Relaxed structures from a DFT study of these cases:
- N on O's site near the interface of amorphous Al2O3 on amorphous InGaZnO4
- N on O's site with added H near the interface of amorphous Al2O3 on amorphous InGaZnO4

They can include metastable forms and reference structures, such as a clean host or a free molecule. Learned potentials proposed many of the starting structures, and made any amorphous part.

A periodic cell (Al52Ga20HIn20NO157Zn20, charge +4), relaxed in r2SCAN:
271
Lattice="11 0 0 0 11 0 0 0 25.6374" pbc="T T T"
O 7.568 9.465 0.25
Ga 8.276 3.741 0.263
O 0.273 9.907 0.251
In 2.572 3.945 0.494
Zn 6.916 0.227 0.683
Zn 3.527 0.537 0.663
O 5.678 7.17 0.658
Ga 5.677 5.275 1.073
O 8.955 5.3 1.109
In 3.541 7.492 1.107
In 9.412 9.087 1.067
O 5.846 3.219 1.177
In 10.948 6.136 1.155
O 1.375 7.716 1.154
O 3.83 5.366 1.357
O 3.065 2.197 1.641
O 9.101 2.76 1.636
O 3.343 9.808 1.583
O 0.381 0.96 1.747
Zn 0.028 2.881 1.651
Zn 1.467 9.646 1.856
O 0.907 4.491 2.21
O 5.836 0.29 2.372
O 9.677 7.524 2.537
O 8.803 10.611 2.473
Ga 5.804 2.12 2.582
O 6.377 5.546 2.862
Zn 8.448 5.82 2.972
Ga 10.383 0.275 3.122
O 4.256 7.702 3.115
Ga 2.843 2.022 3.438
Zn 8.87 2.842 3.543
O 0.437 9.729 3.544
In 4.281 9.894 3.464
O 1.107 6.738 3.789
O 7.153 2.101 3.862
O 4.595 2.69 3.897
Zn 4.945 4.696 3.935
Ga 1.337 4.885 3.998
Ga 10.764 7.982 3.976
In 7.367 10.911 4.131
O 2.916 0.358 4.152
O 9.369 4.537 4.24
In 6.028 7.321 4.243
O 1.657 3.021 4.381
Zn 2.907 7.142 4.397
O 10.119 1.464 4.511
O 6.017 9.378 4.463
O 3.203 5.2 4.61
O 7.928 6.862 4.93
Zn 1.633 10.24 5.101
O 3.003 8.884 5.207
O 8.793 10.056 5.428
Ga 5.733 2.411 5.485
O 6.157 4.251 5.517
Zn 0.15 2.892 5.664
O 10.614 8.079 5.784
O 0.824 4.877 5.946
In 8.298 4.976 5.932
O 6.544 0.853 5.96
O 5.058 6.867 6.091
In 2.78 4.028 6.403
In 9.779 0.493 6.505
In 8.616 8.229 6.495
O 4.188 2.354 6.632
Zn 0.221 6.506 6.735
O 0.814 10.702 6.806
In 3.985 8.394 6.966
O 9.751 2.584 7.069
O 1.503 2.477 7.191
Zn 2.803 0.969 7.304
Zn 5.654 5.409 7.255
O 9.3 6.297 7.4
O 1.738 7.646 7.622
O 7.407 4.325 7.713
O 6.977 8.811 7.661
O 4.063 10.45 7.686
In 6.296 10.834 7.724
O 4.023 4.603 8.019
Ga 0.856 9.263 7.986
O 8.452 0.364 8.169
In 8.09 2.488 8.533
Ga 4.533 2.829 8.518
O 6.08 1.815 8.689
O 10.162 9.058 8.711
In 0.18 3.08 8.757
Zn 8.361 5.507 9.021
O 4.304 8.095 9.034
O 6.171 6.06 9.178
O 3.238 1.67 9.343
Zn 2.242 7.116 9.39
O 1.972 9.8 9.439
In 6.471 8.123 9.555
Ga 3.897 9.827 9.633
O 9.352 3.832 9.656
O 10.932 1.25 9.777
O 1.609 4.002 9.942
O 5.805 10.252 9.871
Zn 1.679 0.602 9.976
In 9.393 10.904 10.023
Ga 10.052 7.899 10.196
Ga 4.883 5.334 10.276
O 8.351 7.101 10.26
O 4.756 3.515 10.358
O 0.502 6.833 10.384
Zn 6.096 1.193 10.582
O 8.04 1.458 10.612
O 3.302 6.301 10.711
Ga 2.969 3.068 10.835
O 9.788 9.362 11.355
In 1.156 5.252 11.64
N 3.566 9.439 11.627
In 9.166 2.81 11.721
O 2.246 1.446 11.751
Ga 4.236 7.477 11.906
O 5.528 5.981 11.984
Zn 7.622 6.324 12.031
H 3.047 1.031 12.132
O 5.889 8.486 12.141
O 5.122 1.153 12.259
O 10.946 3.599 12.316
O 2.887 4.153 12.373
O 8.186 4.562 12.408
Zn 5.183 10.254 12.5
O 10.076 1.018 12.782
Ga 0.856 1.282 13.062
Ga 9.841 9.003 13.164
Ga 2.351 9.127 13.238
O 8.35 7.772 13.257
Zn 4.34 4.863 13.353
O 3.257 7.377 13.431
O 0.592 8.316 13.406
O 0.572 5.615 13.642
Ga 5.911 2.032 13.671
O 7.765 2.18 13.722
O 1.639 10.793 13.815
O 5.872 3.847 13.923
Ga 6.786 8.435 13.93
Al 0.05 4.005 14.132
Al 7.747 4.06 14.05
O 6.346 10.221 14.111
O 1.01 2.522 14.34
Al 0.659 7.018 14.633
O 9.509 9.946 14.681
In 9.27 1.069 14.817
O 9.41 3.783 14.858
O 7.463 5.594 15.016
O 3.191 9.265 15.019
O 4.135 5.703 15.256
Al 3.67 7.526 15.285
O 5.729 7.613 15.257
O 5.306 1.466 15.355
O 10.239 7.258 15.635
Al 2.01 10.457 15.586
O 2.006 6.804 15.702
Al 6.189 10.968 15.718
O 3.075 3.426 15.816
Al 5.821 5.711 15.815
O 0.663 4.285 16.044
Al 8.671 6.495 16.014
Al 1.422 2.533 16.091
Al 2.458 5.074 16.055
Al 9.865 8.988 16.179
O 7.822 0.359 16.253
O 2.271 1.01 16.283
O 8.168 8.235 16.317
O 0.558 9.661 16.311
Al 4.592 2.777 16.401
O 10.538 1.888 16.474
Al 9.796 3.577 16.684
O 5.753 4.111 16.724
O 5.555 9.755 16.807
Al 6.521 8.211 16.961
O 8.937 5.173 17.193
O 8.073 2.845 17.27
O 3.963 7.677 17.274
O 6.634 6.376 17.386
Al 7.265 4.37 17.618
O 2.776 10.184 17.679
Al 7.896 1.191 17.809
O 2.506 5.234 17.831
O 4.31 1.955 17.916
Al 4.218 9.313 17.86
O 1.552 2.587 18.045
Al 1.045 9.608 18.019
Al 2.661 1.064 18.127
Al 2.741 6.894 18.32
O 10.15 9.102 18.394
O 10.337 3.532 18.496
Al 10.896 1.791 18.631
Al 1.175 4.301 18.64
O 1.371 7.971 18.55
O 6.483 0.549 18.655
O 6.76 8.501 18.729
O 0.88 0.199 18.806
O 9.333 0.825 18.756
O 0.133 5.753 18.927
Al 9.448 5.047 19.215
Al 7.204 6.785 19.166
Al 10.699 7.46 19.216
O 7.473 4.772 19.337
O 8.961 6.855 19.336
Al 5.12 1.541 19.467
O 4.565 9.356 19.644
Al 9.482 10.287 19.605
Al 6.391 9.984 19.797
O 3.344 0.915 19.876
O 3.466 6.748 19.93
O 1.888 4.236 20.337
O 0.452 1.907 20.433
O 5.951 6.406 20.377
O 5.98 2.828 20.456
O 8.012 10.171 20.503
Al 0.99 0.186 20.69
Al 6.151 4.638 20.801
Al 4.845 7.781 20.752
O 2.111 9.764 20.849
O 5.574 0.373 20.884
O 9.751 4.71 20.945
Al 3.785 10.52 20.939
Al 2.958 5.475 21.034
O 0.125 7.481 20.966
O 10.485 10.284 21.022
Al 1.302 2.986 21.475
O 6.196 8.803 21.474
O 4.371 4.595 21.663
Al 6.589 1.676 21.817
Al 0.034 5.754 21.822
Al 1.696 8.207 21.782
O 3.612 8.189 22.034
O 1.791 6.297 22.097
Al 7.601 9.628 22.139
O 8.258 2.337 22.241
O 7.183 4.855 22.309
Al 8.85 4.164 22.394
O 0.989 0.459 22.505
O 2.688 2.447 22.502
O 0.439 3.984 22.628
Al 10.608 10.23 22.846
O 3.871 10.925 22.759
Al 4.134 3.366 22.929
O 7.008 0.117 23.024
O 9.068 9.075 22.979
O 5.606 2.397 23.136
O 9.778 5.956 23.081
Al 2.458 0.837 23.297
O 0.768 8.851 23.268
Al 6.589 5.756 23.72
O 5.021 6.429 23.663
Al 4.143 7.912 23.67
Al 5.354 10.829 23.745
Al 9.271 7.47 23.771
Al 8.673 1.672 23.855
O 9.995 0.513 24.169
O 9.306 3.538 24.193
O 7.578 7.164 24.211
Al 0.096 3.915 24.328
O 5.361 9.123 24.262
O 4.057 3.477 24.696
O 2.814 8.028 24.783
O 2.129 0.521 24.956
Al 5.7 2.631 25.028
Al 1.038 8.396 25.022
O 6.691 4.605 25.102
O 5.197 0.804 25.24
O 7.512 1.952 25.2
O 0.99 5.134 25.214
O 10.262 7.657 25.236
Al 6.553 8.218 25.217
O 0.566 2.564 25.352
Al 0.425 0.732 25.5

A periodic cell (Al52Ga20HIn20NO157Zn20, charge +4), relaxed in r2SCAN:
271
Lattice="11 0 0 0 11 0 0 0 25.6374" pbc="T T T"
Ga 8.278 3.738 0.262
O 7.57 9.466 0.25
O 0.275 9.908 0.255
In 2.575 3.949 0.49
Zn 6.914 0.225 0.692
Zn 3.529 0.535 0.668
O 5.682 7.168 0.658
Ga 5.68 5.275 1.08
O 8.956 5.3 1.104
In 3.546 7.494 1.106
In 9.412 9.089 1.072
O 5.85 3.22 1.182
In 10.946 6.139 1.152
O 1.377 7.715 1.154
O 3.832 5.368 1.357
O 3.061 2.201 1.636
O 9.1 2.76 1.639
Zn 0.027 2.888 1.65
O 3.342 9.801 1.582
O 0.376 0.965 1.747
Zn 1.465 9.64 1.865
O 0.902 4.5 2.208
O 5.828 0.29 2.375
O 9.66 7.523 2.544
O 8.792 10.607 2.484
Ga 5.8 2.121 2.588
O 6.38 5.552 2.874
Zn 8.441 5.82 2.963
Ga 10.374 0.283 3.118
O 4.263 7.699 3.119
Ga 2.832 2.031 3.434
Zn 8.852 2.849 3.543
O 0.418 9.73 3.543
In 4.278 9.896 3.466
O 1.091 6.752 3.788
O 7.145 2.097 3.87
O 4.584 2.696 3.894
Zn 4.944 4.7 3.946
Ga 1.331 4.898 3.993
Ga 10.738 7.988 3.99
O 2.897 0.358 4.123
In 7.358 10.912 4.147
O 9.349 4.545 4.244
In 6.024 7.325 4.273
O 1.645 3.032 4.375
Zn 2.894 7.151 4.383
O 10.105 1.467 4.509
O 6.007 9.382 4.478
O 3.197 5.211 4.606
O 7.916 6.885 4.984
Zn 1.625 10.248 5.089
O 2.992 8.889 5.196
Ga 5.695 2.408 5.5
O 6.139 4.245 5.535
O 8.764 10.057 5.47
Zn 0.121 2.917 5.649
O 10.598 8.094 5.797
O 0.813 4.898 5.931
In 8.286 4.99 5.941
O 6.508 0.848 5.965
O 5.05 6.873 6.124
In 2.761 4.034 6.397
In 9.763 0.511 6.509
O 4.136 2.346 6.617
In 8.61 8.243 6.568
Zn 0.224 6.522 6.741
O 0.811 10.729 6.792
O 9.713 2.603 7.05
In 3.945 8.389 6.977
O 1.452 2.504 7.166
Zn 2.725 0.953 7.335
Zn 5.639 5.415 7.291
O 9.315 6.295 7.42
O 1.731 7.674 7.622
O 7.394 4.363 7.728
O 4.04 10.424 7.68
In 6.248 10.827 7.731
O 6.977 8.821 7.772
O 4.004 4.593 8.031
Ga 0.836 9.292 7.979
O 8.415 0.387 8.17
In 8.059 2.503 8.514
Ga 4.461 2.805 8.514
O 6.048 1.841 8.658
O 10.126 9.062 8.674
In 0.165 3.062 8.757
Zn 8.364 5.508 9.034
O 4.253 8.095 9.066
O 6.123 6.052 9.231
O 3.159 1.635 9.252
Zn 2.26 7.193 9.413
O 1.923 9.819 9.436
O 10.921 1.221 9.74
O 9.333 3.806 9.653
In 6.426 8.121 9.658
Ga 3.829 9.831 9.659
O 1.569 4.028 9.937
O 5.703 10.313 9.922
In 9.364 10.914 10.011
Zn 1.665 0.581 10.15
Ga 10.031 7.912 10.17
Ga 4.838 5.268 10.293
O 8.356 7.079 10.26
O 4.668 3.445 10.381
O 0.507 6.884 10.366
Zn 6.07 1.211 10.534
O 7.996 1.45 10.641
O 3.271 6.281 10.727
Ga 2.858 3.039 10.857
O 9.769 9.37 11.337
In 1.139 5.313 11.624
In 9.18 2.804 11.705
N 3.514 9.377 11.669
O 2.349 1.467 11.755
Ga 4.263 7.444 11.908
O 5.486 5.896 12
Zn 7.589 6.316 12.018
O 5.996 8.383 12.005
H 4.081 1.34 12.23
O 5.071 1.207 12.305
O 10.916 3.686 12.299
O 2.859 4.203 12.381
O 8.173 4.555 12.39
Zn 5.109 10.161 12.476
O 10.166 1.088 12.774
Ga 0.998 1.305 13.018
Ga 9.854 8.981 13.141
Ga 2.333 9.139 13.218
O 8.382 7.741 13.261
Zn 4.318 4.874 13.382
O 3.304 7.358 13.446
O 0.596 8.294 13.391
O 7.774 2.169 13.704
O 0.605 5.624 13.654
Ga 5.943 2.069 13.759
O 1.583 10.77 13.842
Ga 6.795 8.415 13.862
O 5.88 3.867 13.959
Al 7.773 4.073 14.042
Al 0.066 4.016 14.118
O 6.311 10.199 14.05
O 1.059 2.557 14.312
Al 0.667 7.025 14.641
O 9.513 9.94 14.647
In 9.329 1.064 14.781
O 9.427 3.779 14.842
O 7.484 5.592 15.015
O 3.181 9.258 15.015
O 5.751 7.609 15.224
O 4.146 5.701 15.276
Al 3.693 7.535 15.289
O 5.303 1.442 15.375
O 10.25 7.256 15.642
Al 2.003 10.45 15.585
O 2.023 6.806 15.698
Al 6.203 10.932 15.68
O 3.089 3.423 15.816
Al 5.84 5.695 15.806
O 0.673 4.285 16.047
Al 8.68 6.497 16.023
Al 1.428 2.527 16.078
Al 2.465 5.072 16.056
O 7.831 0.351 16.208
Al 9.866 8.991 16.151
O 2.279 1.005 16.28
O 8.184 8.24 16.323
O 0.547 9.662 16.32
O 10.557 1.886 16.44
Al 4.595 2.773 16.424
Al 9.809 3.57 16.672
O 5.764 4.1 16.733
O 5.563 9.743 16.787
Al 6.531 8.205 16.947
O 8.087 2.829 17.248
O 8.947 5.161 17.188
O 3.981 7.675 17.27
O 6.649 6.376 17.37
Al 7.282 4.35 17.615
O 2.778 10.176 17.68
Al 7.904 1.17 17.777
O 2.516 5.232 17.829
O 4.309 1.948 17.927
Al 4.228 9.315 17.854
O 1.555 2.581 18.041
Al 1.044 9.6 18.028
Al 2.659 1.054 18.13
Al 2.758 6.891 18.319
O 10.169 9.096 18.424
O 10.34 3.521 18.489
O 1.383 7.96 18.545
O 6.493 0.541 18.642
Al 10.904 1.787 18.639
Al 1.182 4.296 18.636
O 9.342 0.813 18.733
O 6.765 8.497 18.719
O 0.891 0.198 18.808
O 0.139 5.745 18.922
Al 9.456 5.039 19.212
Al 7.211 6.781 19.156
Al 10.706 7.453 19.217
O 7.481 4.761 19.33
O 8.967 6.846 19.328
Al 5.129 1.531 19.469
O 4.573 9.351 19.638
Al 9.49 10.286 19.609
Al 6.4 9.979 19.791
O 3.346 0.906 19.881
O 3.477 6.743 19.929
O 1.895 4.232 20.334
O 0.456 1.906 20.436
O 5.961 6.4 20.368
O 5.986 2.822 20.455
O 8.018 10.171 20.501
Al 0.999 0.184 20.694
Al 4.855 7.776 20.749
Al 6.158 4.633 20.797
O 2.113 9.757 20.848
O 5.583 0.366 20.879
O 9.757 4.706 20.944
Al 3.79 10.51 20.939
Al 2.965 5.471 21.032
O 0.129 7.475 20.967
O 10.487 10.295 21.029
Al 1.31 2.986 21.475
O 6.206 8.796 21.469
O 4.379 4.592 21.661
Al 6.594 1.671 21.817
Al 0.039 5.752 21.822
Al 1.7 8.201 21.783
O 3.62 8.189 22.031
O 1.8 6.294 22.096
Al 7.606 9.626 22.137
O 8.263 2.334 22.241
O 7.187 4.853 22.308
Al 8.854 4.161 22.392
O 1 0.456 22.507
O 2.695 2.447 22.503
O 0.447 3.984 22.627
Al 10.613 10.23 22.849
O 3.879 10.923 22.759
Al 4.142 3.365 22.928
O 7.011 0.114 23.023
O 9.073 9.074 22.979
O 5.611 2.393 23.136
O 9.784 5.955 23.082
Al 2.467 0.837 23.3
O 0.772 8.849 23.27
Al 6.593 5.754 23.72
O 5.026 6.428 23.66
Al 4.148 7.911 23.669
Al 5.359 10.828 23.748
Al 9.276 7.469 23.771
Al 8.678 1.671 23.856
O 10 0.513 24.169
O 9.309 3.536 24.191
O 7.582 7.161 24.211
Al 0.099 3.916 24.327
O 5.366 9.122 24.262
O 4.063 3.478 24.695
O 2.818 8.027 24.782
O 2.133 0.521 24.959
Al 5.705 2.632 25.03
Al 1.042 8.398 25.024
O 6.692 4.602 25.102
O 5.2 0.804 25.243
O 7.516 1.951 25.201
O 0.993 5.136 25.212
O 10.263 7.659 25.239
Al 6.558 8.216 25.217
O 0.568 2.565 25.352
Al 0.429 0.734 25.501

A periodic cell (Al52Ga20HIn20NO157Zn20, charge +1, net moment 1 μB), relaxed in r2SCAN:
271
Lattice="11 0 0 0 11 0 0 0 25.6374" pbc="T T T"
O 7.584 9.484 0.225
O 0.292 9.923 0.243
Ga 8.313 3.756 0.311
In 2.588 3.955 0.493
Zn 6.965 0.256 0.692
Zn 3.563 0.553 0.69
O 5.719 7.187 0.651
In 9.424 9.099 1.043
Ga 5.706 5.302 1.067
O 8.989 5.331 1.092
In 3.596 7.521 1.072
O 1.411 7.728 1.138
O 5.859 3.235 1.17
In 10.966 6.152 1.173
O 3.853 5.391 1.323
O 9.098 2.667 1.607
Zn 0.001 2.903 1.637
O 3.35 9.831 1.609
O 0.423 0.979 1.744
O 3.092 2.213 1.653
Zn 1.475 9.652 1.842
O 0.944 4.476 2.186
O 5.832 0.295 2.364
O 8.792 10.619 2.45
O 9.641 7.557 2.527
Ga 5.798 2.131 2.569
O 6.409 5.565 2.855
Zn 8.461 5.821 2.942
Ga 10.364 0.322 3.076
O 4.316 7.717 3.077
Ga 2.844 2.045 3.447
Zn 8.86 2.899 3.501
O 0.393 9.745 3.489
In 4.276 9.902 3.498
O 1.039 6.729 3.698
O 7.165 2.118 3.813
O 4.599 2.709 3.883
Zn 4.983 4.72 3.95
Ga 1.336 4.889 3.972
Ga 10.726 7.998 3.963
In 7.373 10.94 4.114
O 2.919 0.393 4.203
Zn 2.868 7.135 4.222
O 9.375 4.566 4.258
In 6.053 7.338 4.258
O 1.643 3.028 4.39
O 10.117 1.49 4.48
O 6.024 9.404 4.488
O 3.205 5.215 4.557
O 7.944 6.912 4.981
Zn 1.588 10.2 5.019
O 2.941 8.843 5.091
Ga 5.725 2.459 5.481
O 6.174 4.268 5.516
O 8.76 10.088 5.468
Zn 0.124 3.002 5.669
O 10.649 8.159 5.764
O 6.605 0.938 5.928
O 0.853 4.947 5.902
In 8.282 5.008 5.951
O 5.077 6.838 6.092
In 2.798 4.099 6.383
In 9.779 0.578 6.454
O 4.147 2.384 6.572
In 8.657 8.254 6.562
Zn 0.271 6.57 6.72
O 0.843 10.79 6.722
In 3.903 8.317 6.867
Zn 2.736 0.986 7.005
O 9.723 2.671 7.025
O 1.497 2.595 7.213
O 4.158 10.429 7.208
Zn 5.653 5.41 7.336
O 9.393 6.324 7.388
O 1.74 7.722 7.577
In 6.379 10.828 7.617
O 7.421 4.438 7.776
O 7.051 8.822 7.789
Ga 0.833 9.338 7.894
O 8.442 0.434 8.102
O 3.999 4.549 8.052
In 8.068 2.559 8.482
Ga 4.409 2.735 8.535
O 6.067 1.895 8.643
O 10.143 9.083 8.633
In 0.202 3.108 8.799
O 3.328 1.194 9.048
Zn 8.48 5.549 9.015
O 4.178 8.347 8.982
Ga 3.888 10.271 9.082
O 5.96 6.137 9.235
O 1.982 9.835 9.338
O 10.914 1.165 9.514
Zn 2.303 7.548 9.476
In 6.297 8.178 9.648
O 9.38 3.82 9.673
O 5.683 10.395 9.732
In 9.371 10.899 9.926
Zn 1.643 0.655 10.008
O 1.601 3.898 10.13
Ga 10.016 7.908 10.126
O 8.343 7.092 10.225
Ga 4.728 5.277 10.282
O 4.505 3.422 10.376
O 0.535 6.947 10.351
Zn 6.087 1.217 10.533
O 8.043 1.435 10.559
O 3.218 6.378 10.71
H 2.764 9.667 11.128
Ga 2.886 3.013 11.241
O 9.81 9.386 11.295
In 1.354 5.441 11.604
O 2.226 1.363 11.686
In 9.033 2.845 11.685
Ga 4.232 7.518 11.932
O 5.922 8.479 11.923
N 3.341 9.316 11.885
O 5.454 5.915 11.96
Zn 7.521 6.307 11.951
O 5.209 1.236 12.22
O 10.886 3.381 12.372
O 8.171 4.586 12.418
Zn 4.909 10.354 12.44
O 2.834 4.239 12.59
O 10.203 1.159 12.761
Ga 1.051 1.196 13.079
Ga 9.791 8.896 13.074
O 8.294 7.753 13.204
Zn 4.38 4.966 13.428
O 0.523 8.167 13.404
Ga 2.24 9.025 13.388
O 0.418 5.502 13.506
O 3.337 7.225 13.497
Ga 5.922 2.051 13.666
O 7.789 2.167 13.664
Ga 6.671 8.435 13.74
O 5.894 3.856 14.002
O 6.203 10.183 14.048
O 1.479 10.671 13.974
Al 7.766 4.062 14.056
Al 0.075 3.891 14.153
O 1.082 2.452 14.359
O 9.523 9.958 14.533
Al 0.581 6.841 14.601
In 9.306 1.099 14.8
O 9.422 3.677 14.872
O 7.507 5.563 15.043
O 3.088 9.146 15.112
O 5.763 7.589 15.214
Al 3.656 7.44 15.32
O 5.34 1.458 15.361
O 4.165 5.656 15.396
O 1.961 6.674 15.631
O 10.183 7.185 15.59
Al 1.959 10.377 15.715
Al 6.174 10.92 15.657
Al 5.872 5.666 15.835
O 3.101 3.368 15.865
O 0.673 4.238 16.007
Al 9.85 8.956 15.981
Al 1.451 2.478 16.112
Al 2.485 5.008 16.092
Al 8.617 6.483 16.119
O 7.825 0.296 16.195
O 2.285 0.955 16.329
Al 4.627 2.74 16.438
O 8.216 8.277 16.355
O 0.45 9.63 16.408
O 10.568 1.839 16.486
Al 9.819 3.522 16.7
O 5.786 4.079 16.794
O 5.521 9.736 16.783
Al 6.541 8.232 16.921
O 8.945 5.095 17.206
O 8.1 2.75 17.257
O 6.727 6.4 17.341
O 3.951 7.619 17.289
Al 7.313 4.258 17.651
O 2.723 10.104 17.688
Al 7.912 1.092 17.783
O 4.319 1.901 17.943
O 2.505 5.192 17.856
Al 4.195 9.266 17.854
O 1.56 2.567 18.064
Al 0.973 9.546 18.126
Al 2.65 1.017 18.167
Al 2.749 6.842 18.367
O 10.339 3.483 18.511
O 1.385 7.903 18.571
O 6.497 0.493 18.651
Al 10.904 1.759 18.654
Al 1.173 4.278 18.688
O 6.758 8.491 18.706
O 10.224 9.072 18.657
O 0.901 0.194 18.841
O 9.342 0.774 18.76
O 0.131 5.715 18.928
Al 7.222 6.78 19.146
Al 9.471 5.019 19.239
O 7.487 4.708 19.344
O 8.956 6.807 19.327
Al 10.71 7.41 19.309
Al 5.132 1.478 19.489
O 4.56 9.311 19.636
Al 9.486 10.284 19.699
Al 6.391 9.942 19.806
O 3.352 0.848 19.899
O 3.478 6.71 19.968
O 5.965 6.366 20.333
O 1.908 4.221 20.37
O 0.468 1.911 20.454
O 6.004 2.775 20.461
O 7.995 10.162 20.535
Al 0.987 0.194 20.738
Al 6.169 4.602 20.791
Al 4.863 7.738 20.755
O 5.58 0.322 20.891
O 2.059 9.737 20.854
O 9.784 4.687 20.967
O 0.113 7.453 21.037
Al 3.761 10.426 20.969
Al 2.971 5.456 21.091
O 10.447 10.393 21.122
Al 1.318 2.979 21.502
O 6.221 8.746 21.465
O 4.406 4.557 21.646
Al 6.614 1.634 21.829
Al 0.077 5.761 21.843
Al 1.667 8.162 21.792
O 3.631 8.261 22.006
O 1.851 6.276 22.18
Al 7.599 9.597 22.16
O 8.275 2.328 22.261
O 7.199 4.847 22.305
Al 8.874 4.177 22.405
O 2.72 2.445 22.511
O 1.022 0.474 22.55
O 0.472 3.976 22.654
O 3.881 10.918 22.775
Al 4.167 3.357 22.926
Al 10.621 10.246 22.898
O 7 0.09 23.023
O 9.076 9.072 23.011
O 5.626 2.377 23.137
O 9.806 5.922 23.119
Al 2.493 0.85 23.323
O 0.782 8.861 23.288
O 5.039 6.443 23.588
Al 4.163 7.916 23.635
Al 6.592 5.761 23.707
Al 9.299 7.454 23.775
Al 5.363 10.831 23.76
Al 8.717 1.717 23.884
O 10.015 0.534 24.204
O 9.328 3.534 24.21
O 7.595 7.163 24.195
Al 0.11 3.951 24.343
O 5.379 9.123 24.255
O 4.08 3.48 24.691
O 2.848 8.056 24.769
O 2.164 0.541 24.983
Al 5.73 2.643 25.027
Al 1.063 8.4 25.021
O 6.712 4.61 25.094
O 5.212 0.811 25.249
O 7.517 1.951 25.192
O 1.012 5.163 25.224
O 10.286 7.667 25.24
Al 6.578 8.223 25.203
O 0.605 2.59 25.35
Al 0.459 0.757 25.511
